Relaxed structures from a DFT study of these cases:
- Si vacancy in MoSi2 (I4/mmm)
- Mo vacancy in MoSi2 (I4/mmm)
- interstitial Si in MoSi2 (I4/mmm)
- interstitial Mo in MoSi2 (I4/mmm)
- Si on Mo's site in MoSi2 (I4/mmm)
- Mo on Si's site in MoSi2 (I4/mmm)

They can include metastable forms and reference structures, such as a clean host or a free molecule. Learned potentials proposed many of the starting structures, and made any amorphous part.

A periodic cell (Mo74Si150), relaxed in r2SCAN:
224
Lattice="-16.0086 0 0 0 16.0086 0 -8.0043 8.0043 -11.7282" pbc="T T T"
Si -22.453 9.564 -10.471
Si -9.564 9.564 -10.471
Si -22.453 22.453 -10.471
Si -9.564 22.453 -10.471
Si -19.216 9.613 -10.437
Si -16.009 9.605 -10.441
Si -12.801 9.613 -10.437
Si -22.404 12.801 -10.437
Si -19.214 12.803 -10.443
Si -16.009 12.806 -10.442
Si -12.803 12.803 -10.443
Si -9.613 12.801 -10.437
Si -22.412 16.009 -10.441
Si -19.211 16.009 -10.442
Si -16.009 16.009 -10.441
Si -12.806 16.009 -10.442
Si -9.605 16.009 -10.441
Si -22.404 19.216 -10.437
Si -19.214 19.214 -10.443
Si -16.009 19.211 -10.442
Si -12.803 19.214 -10.443
Si -9.613 19.216 -10.437
Si -19.216 22.404 -10.437
Si -16.009 22.412 -10.441
Si -12.801 22.404 -10.437
Si -20.81 8.004 -9.112
Si -17.612 8.004 -9.106
Si -14.405 8.004 -9.106
Si -11.207 8.004 -9.112
Si -8.004 8.004 -9.098
Si -20.826 11.191 -9.114
Si -17.61 11.206 -9.108
Si -14.407 11.206 -9.108
Si -11.191 11.191 -9.114
Si -8.004 11.207 -9.112
Si -20.812 14.407 -9.108
Si -17.611 14.406 -9.108
Si -14.406 14.406 -9.108
Si -11.206 14.407 -9.108
Si -8.004 14.405 -9.106
Si -20.812 17.61 -9.108
Si -17.611 17.611 -9.108
Si -14.406 17.611 -9.108
Si -11.206 17.61 -9.108
Si -8.004 17.612 -9.106
Si -20.826 20.826 -9.114
Si -17.61 20.812 -9.108
Si -14.407 20.812 -9.108
Si -11.191 20.826 -9.114
Si -8.004 20.81 -9.112
Mo -19.211 6.403 -7.816
Mo -16.009 6.404 -7.82
Mo -12.806 6.403 -7.816
Mo -9.601 6.408 -7.823
Mo -6.408 6.408 -7.823
Mo -19.211 9.605 -7.816
Mo -16.009 9.605 -7.82
Mo -12.806 9.605 -7.816
Mo -9.601 9.601 -7.823
Mo -6.408 9.601 -7.823
Mo -19.213 12.804 -7.822
Mo -16.009 12.807 -7.819
Mo -12.804 12.804 -7.822
Mo -9.605 12.806 -7.816
Mo -6.403 12.806 -7.816
Mo -19.21 16.009 -7.819
Mo -16.009 16.009 -7.815
Mo -12.807 16.009 -7.819
Mo -9.605 16.009 -7.82
Mo -6.404 16.009 -7.82
Mo -19.213 19.213 -7.822
Mo -16.009 19.21 -7.819
Mo -12.804 19.213 -7.822
Mo -9.605 19.211 -7.816
Mo -6.403 19.211 -7.816
Si -17.611 4.802 -6.532
Si -14.406 4.802 -6.532
Si -11.205 4.803 -6.532
Si -8.004 4.799 -6.528
Si -4.803 4.803 -6.532
Si -17.61 8.004 -6.53
Si -14.407 8.004 -6.53
Si -11.21 8.004 -6.528
Si -8.004 8.004 -6.535
Si -4.799 8.004 -6.528
Si -17.611 11.206 -6.532
Si -14.406 11.206 -6.532
Si -11.205 11.205 -6.532
Si -8.004 11.21 -6.528
Si -4.803 11.205 -6.532
Si -17.611 14.406 -6.532
Si -14.406 14.406 -6.532
Si -11.206 14.406 -6.532
Si -8.004 14.407 -6.53
Si -4.802 14.406 -6.532
Si -17.611 17.611 -6.532
Si -14.406 17.611 -6.532
Si -11.206 17.611 -6.532
Si -8.004 17.61 -6.53
Si -4.802 17.611 -6.532
Si -19.21 6.402 -5.196
Si -16.009 6.403 -5.198
Si -12.807 6.402 -5.196
Si -9.607 6.402 -5.196
Si -6.402 6.402 -5.196
Si -19.21 9.607 -5.196
Si -16.009 9.606 -5.198
Si -12.807 9.607 -5.196
Si -9.607 9.607 -5.196
Si -6.402 9.607 -5.196
Si -19.209 12.808 -5.197
Si -16.009 12.803 -5.2
Si -12.808 12.808 -5.197
Si -9.607 12.807 -5.196
Si -6.402 12.807 -5.196
Si -19.214 16.009 -5.2
Si -16.009 16.009 -5.194
Si -12.803 16.009 -5.2
Si -9.606 16.009 -5.198
Si -6.403 16.009 -5.198
Si -19.209 19.209 -5.197
Si -16.009 19.214 -5.2
Si -12.808 19.209 -5.197
Si -9.607 19.21 -5.196
Si -6.402 19.21 -5.196
Mo -17.61 4.801 -3.912
Mo -14.408 4.801 -3.912
Mo -11.208 4.8 -3.906
Mo -8.004 4.803 -3.91
Mo -4.8 4.8 -3.906
Mo -17.609 8.004 -3.909
Mo -14.408 8.004 -3.909
Mo -11.206 8.004 -3.91
Mo -8.004 8.004 -3.913
Mo -4.803 8.004 -3.91
Mo -17.61 11.207 -3.912
Mo -14.408 11.207 -3.912
Mo -11.208 11.208 -3.906
Mo -8.004 11.206 -3.91
Mo -4.8 11.208 -3.906
Mo -17.605 14.412 -3.905
Mo -14.412 14.412 -3.905
Mo -11.207 14.408 -3.912
Mo -8.004 14.408 -3.909
Mo -4.801 14.408 -3.912
Mo -17.605 17.605 -3.905
Mo -14.412 17.605 -3.905
Mo -11.207 17.61 -3.912
Mo -8.004 17.609 -3.909
Mo -4.801 17.61 -3.912
Si -16.009 3.203 -2.616
Si -12.822 3.187 -2.614
Si -9.606 3.201 -2.62
Si -6.403 3.201 -2.62
Si -3.187 3.187 -2.614
Si -16.009 6.401 -2.622
Si -12.807 6.403 -2.62
Si -9.607 6.402 -2.62
Si -6.402 6.402 -2.62
Si -3.201 6.403 -2.62
Si -16.009 9.608 -2.622
Si -12.807 9.606 -2.62
Si -9.607 9.607 -2.62
Si -6.402 9.607 -2.62
Si -3.201 9.606 -2.62
Si -16.009 12.806 -2.616
Si -12.822 12.822 -2.614
Si -9.606 12.807 -2.62
Si -6.403 12.807 -2.62
Si -3.187 12.822 -2.614
Si -16.009 16.009 -2.63
Si -12.806 16.009 -2.616
Si -9.608 16.009 -2.622
Si -6.401 16.009 -2.622
Si -3.203 16.009 -2.616
Si -14.449 1.559 -1.257
Si -11.212 1.608 -1.291
Si -8.004 1.601 -1.287
Si -4.797 1.608 -1.291
Si -1.559 1.559 -1.257
Si -14.4 4.797 -1.291
Si -11.21 4.799 -1.285
Si -8.004 4.801 -1.286
Si -4.799 4.799 -1.285
Si -1.608 4.797 -1.291
Si -14.408 8.004 -1.287
Si -11.207 8.004 -1.286
Si -8.004 8.004 -1.287
Si -4.801 8.004 -1.286
Si -1.601 8.004 -1.287
Si -14.4 11.212 -1.291
Si -11.21 11.21 -1.285
Si -8.004 11.207 -1.286
Si -4.799 11.21 -1.285
Si -1.608 11.212 -1.291
Si -14.449 14.449 -1.257
Si -11.212 14.4 -1.291
Si -8.004 14.408 -1.287
Si -4.797 14.4 -1.291
Si -1.559 14.449 -1.257
Mo -12.812 0 0
Mo -9.62 0 0
Mo -6.389 0 0
Mo -3.197 0 0
Mo -12.806 3.203 0
Mo -9.603 3.2 0
Mo -6.405 3.2 0
Mo -3.203 3.203 0
Mo 0 3.197 0
Mo -12.809 6.405 0
Mo -9.605 6.403 0
Mo -6.403 6.403 0
Mo -3.2 6.405 0
Mo 0 6.389 0
Mo -12.809 9.603 0
Mo -9.605 9.605 0
Mo -6.403 9.605 0
Mo -3.2 9.603 0
Mo 0 9.62 0
Mo -12.806 12.806 0
Mo -9.603 12.809 0
Mo -6.405 12.809 0
Mo -3.203 12.806 0
Mo 0 12.812 0

A periodic cell (Mo75Si149), relaxed in r2SCAN:
224
Lattice="-16.0086 0 0 0 16.0086 0 -8.0043 8.0043 -11.7282" pbc="T T T"
Mo -23.972 8.046 -11.69
Mo -11.247 8.046 -11.69
Mo -23.972 20.77 -11.69
Mo -11.247 20.77 -11.69
Si -9.605 22.412 -10.568
Si -22.431 9.586 -10.441
Si -19.215 9.601 -10.441
Si -16.004 9.601 -10.441
Si -12.788 9.586 -10.441
Si -9.605 9.592 -10.436
Si -22.416 12.802 -10.441
Si -19.212 12.805 -10.442
Si -16.007 12.805 -10.442
Si -12.803 12.802 -10.441
Si -9.605 12.803 -10.439
Si -22.416 16.014 -10.441
Si -19.212 16.01 -10.442
Si -16.007 16.01 -10.442
Si -12.803 16.014 -10.441
Si -9.605 16.012 -10.439
Si -22.431 19.229 -10.441
Si -19.215 19.214 -10.441
Si -16.004 19.214 -10.441
Si -12.788 19.229 -10.441
Si -9.605 19.224 -10.436
Si -22.425 22.412 -10.436
Si -19.214 22.412 -10.439
Si -16.005 22.412 -10.439
Si -12.794 22.412 -10.436
Si -20.816 8.003 -9.108
Si -17.609 8.004 -9.108
Si -14.403 8.003 -9.108
Si -11.193 7.991 -9.115
Si -8.017 7.991 -9.115
Si -20.815 11.202 -9.111
Si -17.609 11.204 -9.11
Si -14.404 11.202 -9.111
Si -11.205 11.201 -9.108
Si -8.005 11.201 -9.108
Si -20.813 14.408 -9.11
Si -17.609 14.408 -9.109
Si -14.405 14.408 -9.11
Si -11.205 14.408 -9.108
Si -8.005 14.408 -9.108
Si -20.815 17.613 -9.111
Si -17.609 17.612 -9.11
Si -14.404 17.613 -9.111
Si -11.205 17.614 -9.108
Si -8.005 17.614 -9.108
Si -20.816 20.812 -9.108
Si -17.609 20.812 -9.108
Si -14.403 20.812 -9.108
Si -11.193 20.824 -9.115
Si -8.017 20.824 -9.115
Mo -19.209 6.403 -7.817
Mo -16.01 6.403 -7.817
Mo -12.812 6.403 -7.806
Mo -9.605 6.403 -7.823
Mo -6.399 6.403 -7.806
Mo -19.21 9.604 -7.82
Mo -16.009 9.604 -7.82
Mo -12.81 9.609 -7.813
Mo -9.605 9.61 -7.806
Mo -6.4 9.609 -7.813
Mo -19.214 12.803 -7.829
Mo -16.005 12.803 -7.829
Mo -12.806 12.808 -7.82
Mo -9.605 12.808 -7.817
Mo -6.405 12.808 -7.82
Mo -19.214 16.012 -7.829
Mo -16.005 16.012 -7.829
Mo -12.806 16.008 -7.82
Mo -9.605 16.007 -7.817
Mo -6.405 16.008 -7.82
Mo -19.21 19.211 -7.82
Mo -16.009 19.211 -7.82
Mo -12.81 19.207 -7.813
Mo -9.605 19.206 -7.806
Mo -6.4 19.207 -7.813
Si -17.609 4.801 -6.528
Si -14.407 4.802 -6.528
Si -11.208 4.801 -6.531
Si -8.002 4.801 -6.531
Si -4.803 4.802 -6.528
Si -17.609 8.006 -6.528
Si -14.407 8.005 -6.528
Si -11.208 8.006 -6.531
Si -8.002 8.006 -6.531
Si -4.803 8.005 -6.528
Si -17.609 11.211 -6.53
Si -14.409 11.207 -6.529
Si -11.207 11.205 -6.528
Si -8.003 11.205 -6.528
Si -4.801 11.207 -6.529
Si -17.609 14.408 -6.536
Si -14.413 14.408 -6.53
Si -11.208 14.408 -6.528
Si -8.002 14.408 -6.528
Si -4.797 14.408 -6.53
Si -17.609 17.604 -6.53
Si -14.409 17.608 -6.529
Si -11.207 17.61 -6.528
Si -8.003 17.61 -6.528
Si -4.801 17.608 -6.529
Si -19.208 6.403 -5.196
Si -16.01 6.403 -5.196
Si -12.81 6.403 -5.196
Si -9.605 6.403 -5.201
Si -6.4 6.403 -5.196
Si -19.207 9.611 -5.195
Si -16.012 9.611 -5.195
Si -12.816 9.614 -5.193
Si -9.605 9.608 -5.196
Si -6.394 9.614 -5.193
Si -19.214 12.803 -5.194
Si -16.005 12.803 -5.194
Si -12.812 12.81 -5.195
Si -9.605 12.809 -5.196
Si -6.398 12.81 -5.195
Si -19.214 16.012 -5.194
Si -16.005 16.012 -5.194
Si -12.812 16.005 -5.195
Si -9.605 16.007 -5.196
Si -6.398 16.005 -5.195
Si -19.207 19.205 -5.195
Si -16.012 19.205 -5.195
Si -12.816 19.201 -5.193
Si -9.605 19.207 -5.196
Si -6.394 19.201 -5.193
Mo -17.609 14.408 -4.002
Mo -17.609 4.805 -3.909
Mo -14.41 4.802 -3.907
Mo -11.207 4.802 -3.907
Mo -8.003 4.802 -3.907
Mo -4.8 4.802 -3.907
Mo -17.609 8.002 -3.909
Mo -14.41 8.005 -3.907
Mo -11.207 8.005 -3.907
Mo -8.003 8.005 -3.907
Mo -4.8 8.005 -3.907
Mo -17.609 11.198 -3.918
Mo -14.412 11.21 -3.908
Mo -11.207 11.208 -3.907
Mo -8.003 11.208 -3.907
Mo -4.798 11.21 -3.908
Mo -14.4 14.408 -3.918
Mo -11.204 14.408 -3.909
Mo -8.006 14.408 -3.909
Mo -4.81 14.408 -3.918
Mo -17.609 17.617 -3.918
Mo -14.412 17.605 -3.908
Mo -11.207 17.607 -3.907
Mo -8.003 17.607 -3.907
Mo -4.798 17.605 -3.908
Si -16.019 3.18 -2.615
Si -12.812 3.196 -2.619
Si -9.605 3.198 -2.62
Si -6.398 3.196 -2.619
Si -3.191 3.18 -2.615
Si -16.011 6.403 -2.618
Si -12.811 6.403 -2.62
Si -9.605 6.403 -2.621
Si -6.399 6.403 -2.62
Si -3.199 6.403 -2.618
Si -16.019 9.627 -2.615
Si -12.812 9.611 -2.619
Si -9.605 9.609 -2.62
Si -6.398 9.611 -2.619
Si -3.191 9.627 -2.615
Si -12.828 12.818 -2.615
Si -9.605 12.81 -2.618
Si -6.382 12.818 -2.615
Si -16.118 12.917 -2.573
Si -3.092 12.917 -2.573
Si -16.118 15.899 -2.573
Si -3.092 15.899 -2.573
Si -12.828 15.998 -2.615
Si -9.605 16.006 -2.618
Si -6.382 15.998 -2.615
Si -1.601 1.537 -1.278
Si -14.421 1.588 -1.297
Si -11.213 1.594 -1.29
Si -7.998 1.594 -1.29
Si -4.79 1.588 -1.297
Si -14.415 4.796 -1.29
Si -11.209 4.799 -1.29
Si -8.001 4.799 -1.29
Si -4.795 4.796 -1.29
Si -1.601 4.794 -1.289
Si -14.415 8.011 -1.29
Si -11.209 8.007 -1.29
Si -8.001 8.007 -1.29
Si -4.795 8.011 -1.29
Si -1.601 8.013 -1.289
Si -14.421 11.219 -1.297
Si -11.213 11.213 -1.29
Si -7.998 11.213 -1.29
Si -4.79 11.219 -1.297
Si -1.601 11.27 -1.278
Si -14.472 14.408 -1.278
Si -11.215 14.408 -1.289
Si -7.996 14.408 -1.289
Si -4.739 14.408 -1.278
Mo -9.605 -0.001 0
Mo -12.808 3.201 -0.001
Mo -9.605 3.2 -0.002
Mo -6.402 3.201 -0.001
Mo -3.198 3.21 0.001
Mo -0.004 3.21 0.001
Mo -12.809 6.403 -0.002
Mo -9.605 6.403 -0.003
Mo -6.401 6.403 -0.002
Mo -3.201 6.403 0
Mo -0.001 6.403 0
Mo -12.808 9.606 -0.001
Mo -9.605 9.607 -0.002
Mo -6.402 9.606 -0.001
Mo -3.198 9.596 0.001
Mo -0.004 9.596 0.001
Mo -12.798 12.811 0.001
Mo -9.605 12.808 0
Mo -6.412 12.811 0.001
Mo -12.798 16.005 0.001
Mo -6.412 16.005 0.001

A periodic cell (Mo76Si149, net moment 1 μB), relaxed in r2SCAN:
225
Lattice="-16.0086 0 0 0 16.0086 0 -8.0043 8.0043 -11.7282" pbc="T T T"
Mo -20.813 8.007 -11.726
Mo -14.406 8.007 -11.726
Mo -11.221 8.019 -11.707
Mo -7.989 8.019 -11.707
Mo -11.209 11.204 -11.726
Mo -8.002 11.204 -11.726
Mo -11.209 17.612 -11.726
Mo -8.002 17.612 -11.726
Mo -20.813 20.808 -11.726
Mo -14.406 20.808 -11.726
Mo -11.221 20.796 -11.707
Mo -7.989 20.796 -11.707
Si -22.396 9.621 -10.432
Si -19.21 9.606 -10.44
Si -16.009 9.606 -10.44
Si -12.823 9.621 -10.432
Si -9.605 9.621 -10.428
Si -22.412 12.808 -10.44
Si -19.21 12.807 -10.442
Si -16.009 12.807 -10.442
Si -12.807 12.808 -10.44
Si -9.605 12.807 -10.44
Si -22.412 16.008 -10.44
Si -19.21 16.008 -10.442
Si -16.009 16.008 -10.442
Si -12.807 16.008 -10.44
Si -9.605 16.008 -10.44
Si -22.396 19.194 -10.432
Si -19.21 19.21 -10.44
Si -16.009 19.21 -10.44
Si -12.823 19.194 -10.432
Si -9.605 19.195 -10.428
Si -22.397 22.412 -10.428
Si -19.21 22.412 -10.44
Si -16.009 22.412 -10.44
Si -12.822 22.412 -10.428
Si -9.605 22.412 -10.418
Si -20.809 8.004 -9.103
Si -17.609 8.004 -9.107
Si -14.41 8.004 -9.103
Si -11.21 8.008 -9.093
Si -8 8.008 -9.093
Si -20.808 11.21 -9.106
Si -17.609 11.204 -9.109
Si -14.411 11.21 -9.106
Si -11.206 11.209 -9.103
Si -8.004 11.209 -9.103
Si -20.813 14.408 -9.109
Si -17.609 14.408 -9.111
Si -14.406 14.408 -9.109
Si -11.205 14.408 -9.107
Si -8.005 14.408 -9.107
Si -20.808 17.606 -9.106
Si -17.609 17.611 -9.109
Si -14.411 17.606 -9.106
Si -11.206 17.607 -9.103
Si -8.004 17.607 -9.103
Si -20.809 20.811 -9.103
Si -17.609 20.812 -9.107
Si -14.41 20.811 -9.103
Si -11.21 20.807 -9.093
Si -8 20.807 -9.093
Mo -19.21 6.403 -7.818
Mo -16.008 6.403 -7.818
Mo -12.807 6.403 -7.813
Mo -9.605 6.403 -7.824
Mo -6.404 6.403 -7.813
Mo -19.21 9.604 -7.82
Mo -16.009 9.604 -7.82
Mo -12.808 9.606 -7.816
Mo -9.605 9.605 -7.813
Mo -6.403 9.606 -7.816
Mo -19.211 12.806 -7.824
Mo -16.008 12.806 -7.824
Mo -12.806 12.807 -7.82
Mo -9.605 12.807 -7.818
Mo -6.405 12.807 -7.82
Mo -19.211 16.01 -7.824
Mo -16.008 16.01 -7.824
Mo -12.806 16.008 -7.82
Mo -9.605 16.009 -7.818
Mo -6.405 16.008 -7.82
Mo -19.21 19.211 -7.82
Mo -16.009 19.211 -7.82
Mo -12.808 19.21 -7.816
Mo -9.605 19.211 -7.813
Mo -6.403 19.21 -7.816
Si -17.609 14.408 -6.551
Si -17.609 4.804 -6.531
Si -14.409 4.803 -6.529
Si -11.205 4.803 -6.525
Si -8.005 4.803 -6.525
Si -4.801 4.803 -6.529
Si -17.609 8.003 -6.531
Si -14.409 8.004 -6.529
Si -11.205 8.004 -6.525
Si -8.005 8.004 -6.525
Si -4.801 8.004 -6.529
Si -17.609 11.203 -6.536
Si -14.407 11.205 -6.534
Si -11.206 11.207 -6.529
Si -8.004 11.207 -6.529
Si -4.804 11.205 -6.534
Si -14.405 14.408 -6.536
Si -11.205 14.408 -6.531
Si -8.006 14.408 -6.531
Si -4.805 14.408 -6.536
Si -17.609 17.612 -6.536
Si -14.407 17.611 -6.534
Si -11.206 17.608 -6.529
Si -8.004 17.608 -6.529
Si -4.804 17.611 -6.534
Si -19.211 6.403 -5.196
Si -16.008 6.403 -5.196
Si -12.807 6.403 -5.194
Si -9.605 6.403 -5.194
Si -6.403 6.403 -5.194
Si -19.21 9.6 -5.201
Si -16.008 9.6 -5.201
Si -12.803 9.601 -5.199
Si -9.605 9.606 -5.194
Si -6.408 9.601 -5.199
Si -19.215 12.802 -5.214
Si -16.004 12.802 -5.214
Si -12.801 12.807 -5.201
Si -9.605 12.806 -5.196
Si -6.409 12.807 -5.201
Si -19.215 16.013 -5.214
Si -16.004 16.013 -5.214
Si -12.801 16.009 -5.201
Si -9.605 16.009 -5.196
Si -6.409 16.009 -5.201
Si -19.21 19.216 -5.201
Si -16.008 19.216 -5.201
Si -12.803 19.214 -5.199
Si -9.605 19.21 -5.194
Si -6.408 19.214 -5.199
Mo -17.609 4.804 -3.907
Mo -14.407 4.802 -3.909
Mo -11.205 4.803 -3.908
Mo -8.005 4.803 -3.908
Mo -4.803 4.802 -3.909
Mo -17.609 8.003 -3.907
Mo -14.407 8.005 -3.909
Mo -11.205 8.004 -3.908
Mo -8.005 8.004 -3.908
Mo -4.803 8.005 -3.909
Mo -17.609 11.192 -3.921
Mo -14.406 11.204 -3.912
Mo -11.206 11.205 -3.909
Mo -8.004 11.205 -3.909
Mo -4.804 11.204 -3.912
Mo -17.609 14.408 -3.92
Mo -14.393 14.408 -3.921
Mo -11.205 14.408 -3.907
Mo -8.005 14.408 -3.907
Mo -4.817 14.408 -3.921
Mo -17.609 17.624 -3.921
Mo -14.406 17.611 -3.912
Mo -11.206 17.61 -3.909
Mo -8.004 17.61 -3.909
Mo -4.804 17.611 -3.912
Si -16.008 3.207 -2.62
Si -12.803 3.205 -2.622
Si -9.605 3.203 -2.62
Si -6.407 3.205 -2.622
Si -3.202 3.207 -2.62
Si -16.009 6.403 -2.621
Si -12.806 6.403 -2.62
Si -9.605 6.403 -2.62
Si -6.404 6.403 -2.62
Si -3.202 6.403 -2.621
Si -16.008 9.6 -2.62
Si -12.803 9.602 -2.622
Si -9.605 9.604 -2.62
Si -6.407 9.602 -2.622
Si -3.202 9.6 -2.62
Si -15.967 12.765 -2.646
Si -12.801 12.806 -2.62
Si -9.605 12.807 -2.621
Si -6.409 12.806 -2.62
Si -3.244 12.765 -2.646
Si -12.801 16.009 -2.62
Si -9.605 16.009 -2.621
Si -6.409 16.009 -2.62
Si -15.967 16.051 -2.646
Si -3.244 16.051 -2.646
Mo -1.601 14.408 -1.358
Si -14.396 1.613 -1.287
Si -11.204 1.602 -1.287
Si -8.006 1.602 -1.287
Si -4.815 1.613 -1.287
Si -1.601 1.586 -1.292
Si -14.406 4.804 -1.287
Si -11.204 4.804 -1.288
Si -8.006 4.804 -1.288
Si -4.804 4.804 -1.287
Si -1.601 4.804 -1.287
Si -14.406 8.002 -1.287
Si -11.204 8.003 -1.288
Si -8.006 8.003 -1.288
Si -4.804 8.002 -1.287
Si -1.601 8.003 -1.287
Si -14.396 11.194 -1.287
Si -11.204 11.205 -1.287
Si -8.006 11.205 -1.287
Si -4.815 11.194 -1.287
Si -1.601 11.221 -1.292
Si -14.422 14.408 -1.292
Si -11.205 14.408 -1.287
Si -8.005 14.408 -1.287
Si -4.788 14.408 -1.292
Mo -9.605 -0.001 0
Mo -12.804 3.204 0
Mo -9.605 3.201 0
Mo -6.406 3.204 0
Mo -12.807 6.403 0
Mo -9.605 6.403 0
Mo -6.403 6.403 0
Mo -3.201 6.403 0
Mo -0.001 6.403 0
Mo -12.804 9.603 0
Mo -9.605 9.605 0
Mo -6.406 9.603 0
Mo -9.605 12.808 0
